Relaxed point defects in AgZn2InS4 (I-4)

Each is one defect in a periodic cell, named by the atoms that it adds and removes. Nearby atoms may have rearranged, and its site needn't be the most stable one. Unless it was free, the lattice is the bulk crystal's, which may come from another functional.

Zn in place of one S atom (Ag6In6S23Zn13, charge +1, atomic moments summing to 0.6 μB), relaxed in r2SCAN:
48
Lattice="2.8042 -8.4127 -5.5612 2.8042 8.4127 -5.5612 8.4127 -2.8042 5.5612" pbc="T T T"
Zn 5.676 -2.754 -8.357
In 8.376 -0.004 -8.365
Zn 5.32 3.041 -8.116
S 4.309 -4.146 -7.044
S 4.392 1.31 -6.977
S 6.912 -1.447 -6.895
Zn 5.734 -5.397 -5.813
Ag 2.862 2.786 -5.583
Ag 8.407 -2.905 -5.483
Ag 2.809 -2.766 -5.54
Zn 5.673 -0.057 -5.541
Zn 11.195 -0.002 -5.532
Zn 5.657 5.603 -5.5
Zn 4.038 -6.836 -4.33
S 12.633 -4.322 -4.156
S 9.835 -1.278 -4.154
S 7.015 1.246 -4.155
S 4.251 4.331 -4.155
S 6.915 -4.446 -4.11
S 4.237 -1.253 -4.15
In 5.589 -2.802 -2.782
In 11.192 -2.822 -2.786
Zn 2.81 0.015 -2.794
Zn 8.424 -0.005 -2.768
In 5.655 2.799 -2.794
Zn 8.411 5.605 -2.769
Zn 8.437 -5.668 -2.747
S 9.674 -9.739 -1.406
S 7.175 -7.067 -1.393
S 4.08 -4.212 -1.374
S 9.659 -4.185 -1.402
S 1.605 -1.442 -1.395
S 7.153 -1.442 -1.418
S 4.082 1.425 -1.403
S 9.704 1.421 -1.394
S 7.175 4.174 -1.39
Ag 11.088 5.468 -0.222
Ag 5.665 -5.644 0.016
Zn 8.417 -2.794 -0.004
Ag 5.631 -0.024 0.02
Zn 8.442 2.803 -0.007
S 9.757 -7.091 1.403
S 7.037 -4.041 1.404
S 4.226 -1.563 1.421
S 9.818 -1.541 1.39
S 7.05 1.561 1.378
In 8.417 0.003 2.726
In 8.376 -5.557 2.793

Zn in place of one S atom (Ag6In6S23Zn13, charge -1, atomic moments summing to 0.6 μB), loosely relaxed in r2SCAN:
48
Lattice="2.8042 -8.4127 -5.5612 2.8042 8.4127 -5.5612 8.4127 -2.8042 5.5612" pbc="T T T"
Zn 5.704 -2.68 -8.393
Zn 5.539 2.723 -8.151
S 4.326 -4.072 -7.157
S 6.909 -1.476 -6.843
S 4.273 1.316 -6.803
Zn 5.432 -5.689 -5.906
Zn 5.622 -0.12 -5.528
Zn 11.244 0.039 -5.485
Ag 8.379 -2.955 -5.417
Zn 4.009 -6.725 -4.382
S 6.823 -4.543 -4.187
S 12.674 -4.215 -4.225
S 7.02 1.227 -4.193
S 4.271 4.395 -4.196
S 4.205 -1.33 -4.145
S 9.847 -1.289 -4.145
In 5.68 2.841 -2.864
Zn 8.372 -5.635 -2.787
In 5.579 -2.903 -2.804
In 11.231 -2.804 -2.753
Zn 2.825 0.022 -2.824
Zn 8.403 -0.022 -2.783
In 5.398 -8.133 -2.716
S 9.618 -9.672 -1.475
S 4.14 1.455 -1.536
S 9.661 -4.191 -1.418
S 7.111 -1.455 -1.441
S 1.588 -1.426 -1.449
S 9.654 1.456 -1.422
S 7.165 4.228 -1.435
S 7.25 -7.004 -1.304
S 4.045 -4.186 -1.331
Ag 11.167 -5.685 0.015
Ag 5.661 -5.595 0.012
Zn 8.405 -2.788 -0.031
Zn 2.872 -2.712 0.041
Ag 5.563 -0.006 0.003
Zn 8.441 2.881 -0.028
Ag 11.174 0.089 0.052
S 7.025 1.615 1.319
S 7.024 -3.989 1.416
S 9.764 -1.528 1.399
S 9.795 -7.162 1.524
S 4.133 -1.441 1.456
In 8.386 -5.565 2.75
Zn 5.54 -2.701 2.732
In 8.389 0.079 2.718
Ag 8.347 -2.798 5.224

Zn in place of one S atom (Ag6In6S23Zn13, charge -3, atomic moments summing to 0.7 μB), relaxed in r2SCAN:
48
Lattice="2.8042 -8.4127 -5.5612 2.8042 8.4127 -5.5612 8.4127 -2.8042 5.5612" pbc="T T T"
Zn 5.407 -2.593 -8.391
In 8.162 0.268 -8.281
Zn 5.642 2.939 -7.817
S 4.254 -4.112 -7.114
S 6.831 -1.487 -6.932
S 4.279 1.253 -6.858
Zn 5.59 -5.816 -6.088
S 6.6 3.936 -5.913
Ag 3.735 -7.615 -5.759
Ag 8.343 -2.977 -5.538
Zn 5.604 -0.181 -5.5
Zn 11.321 -0.065 -5.431
Zn 5.506 5.868 -5.319
S 12.602 -4.138 -4.361
S 6.965 -4.723 -4.326
S 4.189 -1.4 -4.179
S 9.814 -1.361 -4.166
S 7.148 1.027 -4.24
S 3.956 4.561 -4.157
Zn 4.483 -6.01 -3.935
In 5.79 2.983 -3.398
Zn 8.441 -5.725 -2.854
Zn 2.908 -0.007 -2.899
In 5.169 -3.443 -2.759
In 11.201 -2.861 -2.787
Zn 8.326 -0.211 -2.711
In 11.169 2.853 -2.685
S 4.307 1.53 -1.847
S 7.105 4.185 -1.578
S 7.031 -1.669 -1.496
S 9.669 -4.27 -1.433
S 1.591 -1.347 -1.412
S 9.584 1.408 -1.422
S 9.792 -9.821 -1.325
S 7.381 -7.138 -1.342
Ag 5.546 -0.035 -0.227
Zn 8.381 -2.831 -0.069
Zn 8.375 2.887 -0.075
Ag 5.949 -5.741 0.029
Ag 11.194 0.04 -0.001
Ag 11.105 -5.767 0.105
S 7.051 1.495 1.265
S 9.769 -1.573 1.36
S 7.06 -3.992 1.489
S 4.181 -1.331 1.515
S 9.743 -7.198 1.673
In 8.387 0 2.719
Zn 5.575 -2.665 2.818

Zn in place of one Ag atom (Ag5In6S24Zn13, charge +1), relaxed in r2SCAN:
48
Lattice="2.8042 -8.4127 -5.5612 2.8042 8.4127 -5.5612 8.4127 -2.8042 5.5612" pbc="T T T"
Zn 5.641 -2.786 -8.357
Zn 5.573 2.795 -8.354
In 8.406 -0.04 -8.342
S 4.346 -4.198 -6.993
S 4.344 1.371 -6.972
S 6.85 -1.371 -6.949
Zn 2.805 -8.408 -5.556
Zn 5.583 -5.601 -5.603
Ag 2.809 -2.784 -5.563
Zn 11.218 -0.007 -5.55
Ag 2.809 2.8 -5.551
Ag 8.37 -2.835 -5.534
Zn 5.591 0.009 -5.538
Zn 5.61 5.61 -5.536
S 4.144 -6.965 -4.254
S 12.687 -4.244 -4.25
S 9.824 -1.262 -4.183
S 6.991 1.268 -4.162
S 4.232 4.348 -4.159
S 6.932 -4.389 -4.147
S 4.205 -1.252 -4.136
Zn 8.408 -5.604 -2.789
In 5.594 -2.8 -2.777
In 11.202 -2.776 -2.791
Zn 2.794 0.016 -2.762
Zn 8.406 0.005 -2.787
In 5.607 2.796 -2.778
In 11.183 2.801 -2.784
Zn 8.425 5.57 -2.769
S 7.164 -7.071 -1.435
S 4.02 -4.173 -1.422
S 9.68 -4.175 -1.429
S 7.155 -1.431 -1.416
S 4.058 1.424 -1.389
S 9.671 1.422 -1.395
S 7.145 4.183 -1.391
S 9.779 -9.868 -1.316
S 1.441 -1.344 -1.305
Ag 5.607 -5.608 -0.031
Zn 8.422 -2.797 -0.018
Ag 5.643 0.017 0.01
Zn 8.43 2.817 -0.018
S 9.786 -7.133 1.401
S 7.038 -4.065 1.383
S 4.219 -1.55 1.412
S 9.796 -1.555 1.405
S 7.072 1.567 1.415
In 8.441 0.005 2.762

Zn in place of one In atom (Ag6In5S24Zn13, charge -1), relaxed in r2SCAN:
48
Lattice="2.8042 -8.4127 -5.5612 2.8042 8.4127 -5.5612 8.4127 -2.8042 5.5612" pbc="T T T"
Zn 5.653 -2.845 -8.376
In 8.406 -0.013 -8.344
S 4.339 -4.232 -6.975
S 6.849 -1.359 -6.959
S 4.347 1.372 -6.972
Zn 5.644 -5.629 -5.61
Ag 2.806 -2.802 -5.555
Ag 8.449 -2.835 -5.621
Zn 11.21 -0.007 -5.562
Ag 2.806 8.401 -5.557
Zn 5.642 0.046 -5.515
Ag 2.849 2.843 -5.511
Ag 8.378 2.767 -5.503
Zn 5.586 5.566 -5.519
S 4.244 -6.864 -4.17
S 12.586 -4.368 -4.161
S 6.981 -4.339 -4.163
S 4.228 -1.257 -4.161
S 9.823 -1.261 -4.166
S 6.915 1.32 -4.081
S 4.309 4.294 -4.086
Zn 2.808 -5.612 -2.782
Zn 8.401 -5.601 -2.788
In 5.6 -2.8 -2.781
In 11.22 -2.802 -2.796
Zn 8.368 0.045 -2.813
Zn 5.604 2.8 -2.781
In 11.213 2.809 -2.764
Zn 8.355 5.555 -2.758
Zn 2.853 0.045 -2.743
S 4.117 1.508 -1.471
S 7.093 4.099 -1.477
S 9.653 -9.802 -1.409
S 7.144 -7.033 -1.403
S 4.066 -4.186 -1.403
S 9.671 -4.174 -1.41
S 1.569 -1.437 -1.404
S 7.152 -1.429 -1.405
S 9.677 1.417 -1.396
Zn 8.413 -2.799 0
Ag 5.567 0.045 -0.036
Zn 8.371 2.828 -0.045
S 9.784 -7.155 1.408
S 7.042 -4.066 1.405
S 4.192 -1.537 1.397
S 9.793 -1.548 1.41
S 7.03 1.545 1.407
In 8.401 -0.006 2.776

In in place of one S atom (Ag6In7S23Zn12, charge +1), loosely relaxed in r2SCAN:
48
Lattice="2.8042 -8.4127 -5.5612 2.8042 8.4127 -5.5612 8.4127 -2.8042 5.5612" pbc="T T T"
Zn 5.724 -2.688 -8.415
In 8.308 0.087 -8.233
Zn 5.188 3.137 -7.869
S 4.301 -4.04 -7.157
S 4.408 1.237 -6.954
S 6.94 -1.537 -6.825
Zn 5.786 -5.256 -5.992
Ag 2.899 2.784 -5.623
Ag 2.807 -2.84 -5.51
Zn 5.699 -0.132 -5.517
Zn 11.205 -0.048 -5.486
Ag 8.476 2.758 -5.521
Ag 8.399 -3.034 -5.427
In 4.052 -6.745 -4.502
S 12.648 -4.286 -4.199
S 7.027 1.213 -4.158
S 4.27 4.339 -4.182
S 6.838 -4.539 -4.073
S 4.219 -1.278 -4.137
S 9.821 -1.332 -4.144
In 11.185 -2.859 -2.779
In 5.583 -2.814 -2.777
Zn 2.817 0.046 -2.812
Zn 8.432 -0.032 -2.765
In 5.686 2.802 -2.83
Zn 8.433 -5.713 -2.72
S 9.648 -9.7 -1.464
S 9.665 -4.216 -1.387
S 7.144 -1.452 -1.415
S 1.629 -1.439 -1.415
S 4.107 1.449 -1.43
S 9.713 1.41 -1.403
S 7.19 4.163 -1.406
S 7.234 -7.065 -1.293
S 4.09 -4.189 -1.304
Ag 10.994 5.399 -0.401
Zn 8.425 -2.798 -0.013
Ag 5.626 -0.04 0.028
Zn 8.454 2.797 -0.015
Zn 2.888 -2.738 0.113
S 7.033 -4.016 1.405
S 9.824 -1.522 1.365
S 7.039 1.575 1.355
S 9.777 -7.14 1.47
S 4.196 -1.484 1.48
In 8.424 0.028 2.697
In 8.369 -5.544 2.78
Zn 5.572 -2.777 2.767

In in place of one S atom (Ag6In7S23Zn12, charge +3), loosely relaxed in r2SCAN:
48
Lattice="2.8042 -8.4127 -5.5612 2.8042 8.4127 -5.5612 8.4127 -2.8042 5.5612" pbc="T T T"
Zn 5.587 -2.806 -8.439
In 8.723 -0.46 -7.879
Zn 5.094 3.167 -7.763
S 4.309 -4.254 -7.02
S 6.741 -1.412 -6.952
S 4.311 1.246 -6.963
Zn 6.069 -5.267 -5.974
Ag 2.831 -2.852 -5.55
Ag 8.369 -2.812 -5.602
Ag 2.87 2.84 -5.647
Zn 5.586 -0.011 -5.469
Zn 11.167 0.057 -5.468
Ag 8.413 2.836 -5.503
Zn 5.615 5.667 -5.481
In 3.54 -6.263 -4.757
S 12.563 -4.343 -4.167
S 4.181 -1.274 -4.155
S 9.808 -1.285 -4.176
S 7.031 1.226 -4.194
S 4.239 4.355 -4.172
S 6.934 -4.377 -4.112
In 5.703 2.811 -2.874
Zn 8.42 -5.661 -2.809
In 11.111 -2.864 -2.793
In 5.557 -2.764 -2.771
Zn 2.785 0.05 -2.832
Zn 8.407 -0.014 -2.775
S 4.156 1.412 -1.486
S 9.673 -9.661 -1.398
S 7.124 -7.009 -1.36
S 9.651 -4.269 -1.393
S 7.161 -1.457 -1.431
S 1.595 -1.384 -1.392
S 9.672 1.441 -1.42
S 7.162 4.223 -1.432
S 4.053 -4.155 -1.326
Ag 10.968 5.376 -0.282
Zn 8.447 -2.809 -0.055
Ag 5.68 0.002 -0.051
Zn 8.399 2.814 -0.047
S 9.828 -1.526 1.322
S 7.022 1.573 1.347
S 7.06 -4.022 1.373
S 4.26 -1.506 1.401
S 9.784 -7.117 1.475
In 8.405 -0.007 2.605
In 8.35 -5.498 2.828
Zn 5.663 -2.827 2.757

In in place of one S atom (Ag6In7S23Zn12, charge -1), loosely relaxed in r2SCAN:
48
Lattice="2.8042 -8.4127 -5.5612 2.8042 8.4127 -5.5612 8.4127 -2.8042 5.5612" pbc="T T T"
Zn 5.733 -2.652 -8.369
Zn 5.318 2.68 -8.196
S 4.394 -4.066 -7.132
S 6.942 -1.411 -6.87
S 4.162 1.333 -6.692
Zn 5.617 -5.692 -5.94
Zn 5.638 -0.076 -5.547
Zn 11.211 0.082 -5.457
Ag 8.373 -2.894 -5.43
In 3.914 -6.719 -4.449
S 6.882 -4.506 -4.184
S 12.625 -4.246 -4.157
S 4.236 -1.325 -4.158
S 7.071 1.239 -4.225
S 4.286 4.415 -4.183
S 9.856 -1.282 -4.126
In 5.561 -8.264 -2.853
In 5.748 2.861 -2.907
Zn 8.381 -5.641 -2.767
In 5.576 -2.908 -2.798
Zn 2.865 0.025 -2.827
Zn 8.407 -0.015 -2.78
In 11.213 -2.789 -2.706
S 4.255 1.438 -1.59
S 9.609 -9.636 -1.446
S 3.98 -4.219 -1.413
S 9.66 -4.211 -1.389
S 7.139 -1.475 -1.449
S 1.594 -1.387 -1.427
S 9.618 1.479 -1.388
S 7.176 4.239 -1.407
S 7.213 -7.02 -1.336
Ag 10.915 5.403 -0.442
Ag 5.635 -5.542 -0.062
Ag 11.203 -5.705 0.02
Zn 2.882 -2.753 -0.003
Zn 8.417 -2.794 -0.014
Ag 5.621 -0.019 0.002
Zn 8.404 2.874 0.026
Ag 11.101 0.155 0.147
S 7.002 -3.992 1.399
S 4.227 -1.543 1.395
S 9.749 -1.544 1.445
S 7.029 1.584 1.367
S 9.696 -7.05 1.531
In 8.332 -5.51 2.798
Zn 5.587 -2.728 2.765
In 8.433 0.091 2.773

In in place of one S atom (Ag6In7S23Zn12, charge -3), loosely relaxed in r2SCAN:
48
Lattice="2.8042 -8.4127 -5.5612 2.8042 8.4127 -5.5612 8.4127 -2.8042 5.5612" pbc="T T T"
Zn 5.655 -2.626 -8.387
Zn 5.432 2.745 -8.126
S 4.422 -4.089 -7.118
S 6.912 -1.427 -6.89
S 4.168 1.331 -6.733
Zn 5.671 -5.706 -5.885
Zn 5.616 -0.094 -5.563
Ag 2.798 -2.965 -5.527
Ag 8.384 -2.868 -5.451
Zn 11.245 0.048 -5.47
In 3.904 -6.633 -4.435
S 7.092 1.185 -4.252
S 6.986 -4.506 -4.201
S 12.587 -4.254 -4.205
S 4.233 -1.341 -4.173
S 4.198 4.472 -4.201
S 9.845 -1.256 -4.126
In 5.729 2.879 -3.014
In 5.486 -8.215 -2.876
Zn 2.872 0.01 -2.855
In 5.545 -2.997 -2.812
Zn 8.389 -0.04 -2.763
Zn 8.403 -5.644 -2.749
In 11.195 -2.804 -2.741
S 4.256 1.443 -1.626
S 1.594 -1.415 -1.498
S 9.616 -9.714 -1.426
S 9.678 -4.227 -1.354
S 7.135 -1.501 -1.444
S 9.583 1.489 -1.401
S 7.137 4.231 -1.441
S 7.236 -7.038 -1.332
S 3.974 -4.185 -1.256
Ag 5.692 -5.571 -0.041
Zn 8.42 -2.796 -0.008
Zn 2.834 -2.68 0.047
Ag 5.631 -0.007 -0.026
Zn 8.352 2.879 0.011
Ag 11.097 0.148 0.087
S 6.981 -3.955 1.409
S 4.205 -1.482 1.412
S 9.771 -1.548 1.428
S 7.03 1.571 1.389
S 9.683 -7.081 1.555
In 8.312 -5.515 2.769
Zn 5.541 -2.704 2.772
In 8.43 0.055 2.8
Ag 8.315 -2.924 5.272

In in place of one S atom (Ag6In7S23Zn12, charge +2, atomic moments summing to 0.6 μB), loosely relaxed in r2SCAN:
48
Lattice="2.8042 -8.4127 -5.5612 2.8042 8.4127 -5.5612 8.4127 -2.8042 5.5612" pbc="T T T"
Zn 5.677 -2.748 -8.387
In 8.47 -0.082 -8.215
Zn 5.139 3.166 -7.876
S 4.311 -4.132 -7.047
S 4.405 1.24 -6.995
S 6.908 -1.475 -6.878
Zn 5.944 -5.238 -5.979
Ag 2.914 2.779 -5.64
Ag 8.375 -2.977 -5.461
Ag 2.8 -2.792 -5.514
Zn 5.678 -0.076 -5.509
Zn 11.18 -0.028 -5.488
Ag 8.471 2.784 -5.513
Zn 5.649 5.644 -5.482
In 3.969 -6.815 -4.409
S 12.624 -4.327 -4.166
S 9.808 -1.318 -4.158
S 7.041 1.222 -4.165
S 4.253 4.337 -4.17
S 6.866 -4.484 -4.059
S 4.223 -1.259 -4.148
In 11.156 -2.855 -2.79
In 5.564 -2.779 -2.757
Zn 8.433 -0.023 -2.757
Zn 2.815 0.051 -2.821
In 5.701 2.805 -2.842
Zn 8.405 5.62 -2.768
Zn 8.454 -5.692 -2.744
S 9.666 -9.699 -1.425
S 9.655 -4.215 -1.386
S 1.616 -1.42 -1.415
S 7.154 -1.447 -1.411
S 4.126 1.432 -1.435
S 9.717 1.414 -1.402
S 7.179 4.179 -1.397
S 7.193 -7.049 -1.341
S 4.073 -4.197 -1.326
Ag 10.963 5.362 -0.364
Zn 8.425 -2.793 -0.009
Ag 5.649 -0.014 0.006
Zn 8.444 2.788 -0.025
S 9.766 -7.122 1.44
S 7.032 -4.011 1.404
S 4.231 -1.525 1.422
S 9.834 -1.518 1.356
S 7.05 1.565 1.368
In 8.433 0.014 2.689
In 8.362 -5.538 2.776

In in place of one S atom (Ag6In7S23Zn12, charge -2, atomic moments summing to 0.6 μB), loosely relaxed in r2SCAN:
48
Lattice="2.8042 -8.4127 -5.5612 2.8042 8.4127 -5.5612 8.4127 -2.8042 5.5612" pbc="T T T"
Zn 5.698 -2.642 -8.382
Zn 5.386 2.697 -8.2
S 4.403 -4.075 -7.126
S 6.926 -1.427 -6.872
S 4.173 1.345 -6.713
Zn 5.611 -5.68 -5.871
Zn 5.631 -0.076 -5.558
Ag 2.793 -2.916 -5.541
Zn 11.224 0.069 -5.465
Ag 8.396 -2.883 -5.44
In 3.887 -6.742 -4.461
S 6.939 -4.479 -4.176
S 12.594 -4.265 -4.174
S 4.236 -1.321 -4.162
S 7.077 1.23 -4.236
S 4.264 4.435 -4.186
S 9.856 -1.268 -4.12
In 5.521 -8.256 -2.88
In 5.734 2.864 -2.931
Zn 8.388 -5.644 -2.755
In 5.572 -2.927 -2.8
Zn 2.863 0.02 -2.829
Zn 8.401 -0.016 -2.776
In 11.219 -2.793 -2.722
S 4.228 1.463 -1.587
S 1.591 -1.411 -1.464
S 9.601 -9.671 -1.446
S 3.985 -4.196 -1.367
S 9.667 -4.208 -1.377
S 7.142 -1.472 -1.439
S 9.613 1.482 -1.394
S 7.172 4.228 -1.419
S 7.218 -7.034 -1.337
Ag 10.993 5.436 -0.37
Ag 5.656 -5.549 -0.068
Zn 8.418 -2.796 -0.009
Zn 2.871 -2.73 0.007
Ag 5.609 -0.003 -0.015
Zn 8.387 2.863 0.026
Ag 11.102 0.15 0.136
S 6.995 -3.986 1.398
S 4.227 -1.532 1.397
S 9.751 -1.543 1.445
S 7.022 1.573 1.378
S 9.697 -7.064 1.527
In 8.337 -5.515 2.779
Zn 5.579 -2.725 2.764
In 8.421 0.076 2.796

In in place of one Ag atom (Ag5In7S24Zn12, charge +2), loosely relaxed in r2SCAN:
48
Lattice="2.8042 -8.4127 -5.5612 2.8042 8.4127 -5.5612 8.4127 -2.8042 5.5612" pbc="T T T"
Zn 5.67 -2.817 -8.318
In 8.461 -0.072 -8.277
Zn 5.541 2.838 -8.298
S 4.342 -4.188 -6.975
S 4.349 1.369 -6.959
S 6.851 -1.369 -6.943
In 2.806 -8.411 -5.56
Zn 5.639 -5.562 -5.629
Ag 2.81 -2.771 -5.556
Ag 8.369 -2.829 -5.535
Zn 5.593 0.003 -5.529
Zn 11.184 0.029 -5.509
Ag 2.81 2.79 -5.55
Zn 5.655 5.554 -5.502
S 4.23 -6.888 -4.164
S 12.585 -4.319 -4.176
S 9.808 -1.261 -4.177
S 6.985 1.266 -4.168
S 4.226 4.34 -4.156
S 6.939 -4.371 -4.144
S 4.212 -1.256 -4.137
Zn 8.402 -5.593 -2.796
In 5.606 -2.788 -2.773
Zn 8.378 -0.002 -2.79
Zn 2.843 0.061 -2.806
In 5.611 2.789 -2.79
In 11.143 2.752 -2.83
Zn 8.382 5.531 -2.821
In 11.147 -2.735 -2.729
S 9.705 -9.788 -1.406
S 7.173 -7.047 -1.416
S 4.049 -4.177 -1.417
S 9.672 -4.194 -1.417
S 1.52 -1.431 -1.39
S 7.156 -1.431 -1.406
S 4.073 1.427 -1.391
S 9.671 1.394 -1.402
S 7.126 4.193 -1.403
Zn 8.376 2.773 -0.082
Ag 5.604 -5.614 -0.011
Zn 8.415 -2.806 -0.028
Ag 5.649 0.016 -0.007
S 9.8 -7.133 1.395
S 7.04 -4.066 1.379
S 9.788 -1.563 1.392
S 4.221 -1.537 1.398
S 7.054 1.574 1.403
In 8.485 0.056 2.705

In in place of one Ag atom (Ag5In7S24Zn12, charge +1, atomic moments summing to 0.7 μB), loosely relaxed in r2SCAN:
48
Lattice="2.8042 -8.4127 -5.5612 2.8042 8.4127 -5.5612 8.4127 -2.8042 5.5612" pbc="T T T"
Zn 5.639 -2.832 -8.305
In 8.457 -0.03 -8.289
Zn 5.582 2.826 -8.291
S 4.339 -4.228 -6.962
S 6.864 -1.373 -6.962
S 4.343 1.374 -6.963
Zn 5.631 -5.573 -5.584
Ag 2.808 -2.787 -5.56
Zn 5.61 0.004 -5.561
Ag 2.805 2.807 -5.551
Ag 8.414 2.796 -5.565
Ag 8.404 -2.804 -5.548
Zn 11.197 0.019 -5.527
Zn 5.641 5.575 -5.533
S 6.98 -4.343 -4.151
S 4.235 -1.253 -4.171
S 9.833 -1.257 -4.159
S 6.987 1.26 -4.162
S 4.226 4.356 -4.159
S 4.284 -6.842 -4.102
S 12.528 -4.39 -4.094
Zn 8.405 -5.598 -2.791
In 5.597 -2.798 -2.781
Zn 2.84 0.036 -2.822
Zn 8.396 -0.001 -2.785
In 5.604 2.796 -2.791
In 11.184 2.757 -2.833
Zn 8.379 5.568 -2.827
In 11.158 -2.779 -2.729
S 9.635 -9.734 -1.469
S 1.584 -1.485 -1.47
S 7.173 -7.031 -1.397
S 4.068 -4.181 -1.395
S 9.648 -4.19 -1.386
S 7.155 -1.433 -1.41
S 4.052 1.433 -1.402
S 9.667 1.42 -1.404
S 7.139 4.194 -1.416
Zn 8.374 2.787 -0.053
Zn 8.405 -2.801 0
Ag 5.619 0.003 -0.017
In 11.211 5.6 0.001
S 9.817 -7.171 1.395
S 7.035 -4.069 1.396
S 4.186 -1.534 1.393
S 9.786 -1.545 1.401
S 7.016 1.564 1.378
In 8.431 0.055 2.717

In in place of one Zn atom (Ag6In7S24Zn11, charge +1), relaxed in r2SCAN:
48
Lattice="2.8042 -8.4127 -5.5612 2.8042 8.4127 -5.5612 8.4127 -2.8042 5.5612" pbc="T T T"
Zn 5.595 -2.812 -8.342
In 8.447 -0.061 -8.313
In 5.606 2.801 -8.344
S 4.344 -4.239 -6.974
S 6.855 -1.385 -6.966
S 4.257 1.308 -6.898
Zn 5.653 -5.579 -5.616
Ag 2.846 -2.766 -5.603
Ag 8.415 -2.806 -5.558
Zn 11.175 -0.036 -5.6
Zn 5.626 -0.044 -5.529
Ag 8.461 2.767 -5.5
Zn 5.584 5.636 -5.515
S 4.299 -6.948 -4.237
S 6.985 -4.357 -4.159
S 12.592 -4.358 -4.159
S 9.833 -1.253 -4.156
S 6.975 1.257 -4.163
S 4.227 -1.269 -4.142
S 4.235 4.35 -4.146
Zn 8.405 -5.627 -2.793
In 11.154 -2.862 -2.819
In 5.676 -2.757 -2.802
Zn 2.801 0.016 -2.784
Zn 8.408 0.017 -2.789
In 5.618 2.806 -2.773
Zn 8.401 5.604 -2.774
In 11.167 2.864 -2.744
S 9.668 -9.791 -1.405
S 7.141 -7.038 -1.413
S 9.643 -4.199 -1.402
S 1.568 -1.435 -1.41
S 7.175 -1.402 -1.395
S 4.077 1.421 -1.413
S 9.671 1.43 -1.408
S 7.155 4.182 -1.401
S 4.149 -4.12 -1.331
Zn 8.418 -2.798 -0.007
Ag 5.622 0.017 0.009
Zn 8.408 2.801 -0.005
Ag 11.183 5.563 -0.041
Ag 11.171 0.04 0.059
S 9.717 -7.072 1.332
S 7.03 -4.035 1.401
S 9.781 -1.555 1.41
S 4.204 -1.544 1.396
S 7.043 1.55 1.407
In 8.404 -0.005 2.774

In in place of one Zn atom (Ag6In7S24Zn11, charge -1), loosely relaxed in r2SCAN:
48
Lattice="2.8042 -8.4127 -5.5612 2.8042 8.4127 -5.5612 8.4127 -2.8042 5.5612" pbc="T T T"
In 8.424 -0.068 -8.369
In 5.558 2.749 -8.367
Zn 5.594 -2.81 -8.339
S 4.359 -4.25 -6.968
S 6.85 -1.386 -6.965
S 4.189 1.208 -6.814
Zn 5.69 -5.595 -5.613
Ag 2.872 -2.753 -5.598
Ag 8.425 -2.793 -5.564
Zn 11.16 0.021 -5.588
Zn 5.628 -0.058 -5.504
Ag 2.791 2.857 -5.525
S 4.368 -6.986 -4.304
S 7.007 -4.351 -4.16
S 12.598 -4.368 -4.152
S 9.835 -1.237 -4.166
S 7.03 1.23 -4.171
S 4.232 4.387 -4.156
S 4.238 -1.272 -4.119
Zn 8.376 -5.644 -2.791
In 11.124 -2.881 -2.791
In 5.668 -2.77 -2.753
Zn 2.805 0.003 -2.78
Zn 8.456 0.022 -2.779
In 5.629 2.8 -2.837
Zn 8.401 5.611 -2.744
S 9.645 -9.779 -1.368
S 7.097 -7.052 -1.439
S 9.589 -4.242 -1.38
S 1.556 -1.439 -1.419
S 7.228 -1.374 -1.386
S 4.101 1.424 -1.44
S 9.681 1.454 -1.39
S 7.152 4.17 -1.399
S 4.144 -4.098 -1.303
Ag 5.647 -5.622 0.026
Zn 2.799 -2.761 0.036
Zn 8.42 -2.792 0.011
Ag 5.619 0.002 -0.009
Zn 8.409 2.803 0.009
Ag 11.185 5.566 -0.028
S 9.666 -6.987 1.283
S 6.993 -3.99 1.401
S 4.236 -1.562 1.409
S 9.797 -1.548 1.421
S 7.031 1.553 1.409
In 8.346 -5.53 2.77
In 8.392 -0.017 2.782
